Relaxed surfaces of FePt4 (I4/m)

Miller indices refer to the conventional cell with roughly a = 6.2 Å, c = 3.9 Å. A slab's termination, or an adsorbate's site, needn't be the most stable one. Unless it was free, the lattice is the bulk crystal's, which may come from another functional.

A (121) slab (4 Fe and 16 Pt atoms, net moment 17.1 μB), relaxed in RPBE:
20
Lattice="4.8357 0 0 2.4213 6.9817 0 0 0 21.1003" pbc="T T F"
Pt 3.195 2.819 7.132
Pt 3.185 5.584 7.114
Pt 5.661 6.97 7.104
Pt 0.787 1.353 7.152
Fe 5.637 4.194 7.259
Fe 0.001 0.002 9.399
Pt 2.432 1.384 9.443
Pt 4.875 2.788 9.42
Pt 2.404 4.199 9.431
Pt 4.827 5.615 9.375
Pt 1.575 0.006 11.681
Pt 4.018 1.41 11.657
Fe 1.613 2.792 11.701
Pt 4.044 4.161 11.725
Pt 6.467 5.577 11.67
Fe 3.234 5.582 13.842
Pt 0.828 1.441 13.948
Pt 3.21 2.806 13.996
Pt 5.687 4.192 13.987
Pt 5.676 6.957 13.969

A (121) slab with H added as an adsorbate (8 Fe, 1 H and 32 Pt atoms, net moment 34 μB), relaxed in RPBE with the first 20 atoms held:
41
Lattice="2.4213 6.9817 0 -9.6714 0 0 0 0 21.1003" pbc="T T F"
Pt -8.885 1.353 5.902
Pt -4.049 1.353 5.902
Pt -6.476 2.819 5.882
Pt -1.641 2.819 5.882
Pt -6.487 5.584 5.864
Pt -1.651 5.584 5.864
Pt -4.01 6.97 5.854
Pt 0.825 6.97 5.854
Fe -4.034 4.194 6.009
Fe 0.801 4.194 6.009
Fe -4.835 0.002 8.149
Fe 0.001 0.002 8.149
Pt -4.844 5.615 8.125
Pt -0.009 5.615 8.125
Pt -7.239 1.384 8.193
Pt -2.404 1.384 8.193
Pt -4.797 2.788 8.17
Pt 0.039 2.788 8.17
Pt -7.267 4.199 8.181
Pt -2.431 4.199 8.181
Pt -3.262 0.017 10.432
Pt -5.67 1.411 10.426
Pt -0.812 1.416 10.407
Fe -8.053 2.801 10.447
Pt -3.205 5.596 10.417
Pt 1.637 5.586 10.418
Pt -8.082 0.006 10.453
Fe -3.226 2.806 10.459
Pt -5.624 4.164 10.476
Pt -0.799 4.175 10.47
Fe -6.451 5.585 12.6
Fe -1.597 5.593 12.586
Pt -8.857 1.461 12.691
Pt -4.013 1.458 12.693
Pt -6.462 2.836 12.741
Pt -1.625 2.817 12.742
Pt -3.976 4.2 12.737
Pt 0.839 4.211 12.738
Pt 0.836 6.967 12.721
Pt -4.021 6.971 12.814
H -3.975 6.818 14.371

A (121) slab with H added as an adsorbate (8 Fe, 1 H and 32 Pt atoms, net moment 33.9 μB), relaxed in RPBE with the first 20 atoms held:
41
Lattice="2.4213 6.9817 0 -9.6714 0 0 0 0 21.1003" pbc="T T F"
Pt -8.885 1.353 5.902
Pt -4.049 1.353 5.902
Pt -6.476 2.819 5.882
Pt -1.641 2.819 5.882
Pt -6.487 5.584 5.864
Pt -1.651 5.584 5.864
Pt -4.01 6.97 5.854
Pt 0.825 6.97 5.854
Fe -4.034 4.194 6.009
Fe 0.801 4.194 6.009
Fe -4.835 0.002 8.149
Fe 0.001 0.002 8.149
Pt -4.844 5.615 8.125
Pt -0.009 5.615 8.125
Pt -7.239 1.384 8.193
Pt -2.404 1.384 8.193
Pt -4.797 2.788 8.17
Pt 0.039 2.788 8.17
Pt -7.267 4.199 8.181
Pt -2.431 4.199 8.181
Pt -8.094 0.001 10.423
Pt -3.264 0.006 10.425
Pt -5.658 1.418 10.423
Pt -0.816 1.405 10.402
Fe -3.219 2.788 10.446
Pt -3.204 5.576 10.416
Pt 1.629 5.572 10.421
Fe -8.053 2.79 10.457
Pt -5.629 4.158 10.481
Pt -0.782 4.162 10.483
Fe -6.412 5.612 12.576
Fe -1.59 5.572 12.589
Pt -8.859 1.398 12.695
Pt -4.012 1.437 12.696
Pt -1.622 2.796 12.738
Pt -3.967 4.187 12.735
Pt -3.99 6.942 12.718
Pt 0.822 6.964 12.714
Pt -6.43 2.777 12.809
Pt 0.834 4.194 12.779
H -7.51 3.754 13.84

A (121) slab with O added as an adsorbate (8 Fe, 1 O and 32 Pt atoms, net moment 33.8 μB), relaxed in RPBE with the first 20 atoms held:
41
Lattice="2.4213 6.9817 0 -9.6714 0 0 0 0 21.1003" pbc="T T F"
Pt -8.885 1.353 5.902
Pt -4.049 1.353 5.902
Pt -6.476 2.819 5.882
Pt -1.641 2.819 5.882
Pt -6.487 5.584 5.864
Pt -1.651 5.584 5.864
Pt -4.01 6.97 5.854
Pt 0.825 6.97 5.854
Fe -4.034 4.194 6.009
Fe 0.801 4.194 6.009
Fe -4.835 0.002 8.149
Fe 0.001 0.002 8.149
Pt -4.844 5.615 8.125
Pt -0.009 5.615 8.125
Pt -7.239 1.384 8.193
Pt -2.404 1.384 8.193
Pt -4.797 2.788 8.17
Pt 0.039 2.788 8.17
Pt -7.267 4.199 8.181
Pt -2.431 4.199 8.181
Pt -3.267 0.007 10.431
Pt -5.664 1.403 10.408
Pt -0.8 1.408 10.392
Fe -8.041 2.801 10.434
Fe -3.203 2.797 10.43
Pt -3.195 5.585 10.42
Pt 1.643 5.575 10.4
Pt -5.649 6.974 10.448
Pt -5.578 4.156 10.496
Pt -0.798 4.174 10.47
Pt -4.008 1.504 12.649
Fe -6.514 5.586 12.585
Pt -8.852 1.471 12.668
Pt -6.476 2.835 12.73
Pt -1.618 2.784 12.714
Pt 0.836 4.201 12.728
Fe -1.509 5.612 12.67
Pt 0.842 6.961 12.705
Pt -6.531 0.028 12.839
Pt -4.086 4.214 12.879
O -2.953 5.639 13.891

A (121) slab with O added as an adsorbate (8 Fe, 1 O and 32 Pt atoms, net moment 33.6 μB), relaxed in RPBE with the first 20 atoms held:
41
Lattice="2.4213 6.9817 0 -9.6714 0 0 0 0 21.1003" pbc="T T F"
Pt -8.885 1.353 5.902
Pt -4.049 1.353 5.902
Pt -6.476 2.819 5.882
Pt -1.641 2.819 5.882
Pt -6.487 5.584 5.864
Pt -1.651 5.584 5.864
Pt -4.01 6.97 5.854
Pt 0.825 6.97 5.854
Fe -4.034 4.194 6.009
Fe 0.801 4.194 6.009
Fe -4.835 0.002 8.149
Fe 0.001 0.002 8.149
Pt -4.844 5.615 8.125
Pt -0.009 5.615 8.125
Pt -7.239 1.384 8.193
Pt -2.404 1.384 8.193
Pt -4.797 2.788 8.17
Pt 0.039 2.788 8.17
Pt -7.267 4.199 8.181
Pt -2.431 4.199 8.181
Pt -3.273 0.018 10.414
Pt -5.668 1.406 10.429
Pt -0.816 1.414 10.391
Fe -8.048 2.807 10.433
Pt -3.216 5.573 10.437
Pt 1.623 5.585 10.403
Pt -5.679 6.978 10.437
Fe -3.234 2.819 10.46
Pt -5.617 4.175 10.485
Pt -0.796 4.176 10.458
Pt -8.869 1.507 12.646
Fe -1.537 5.619 12.572
Pt -3.999 1.45 12.677
Pt -6.486 2.829 12.712
Pt -1.631 2.817 12.704
Pt 0.829 4.226 12.734
Fe -6.51 5.576 12.666
Pt 0.842 6.974 12.703
Pt -6.366 0.063 12.789
Pt -3.902 4.163 12.903
O -5.047 5.647 13.84
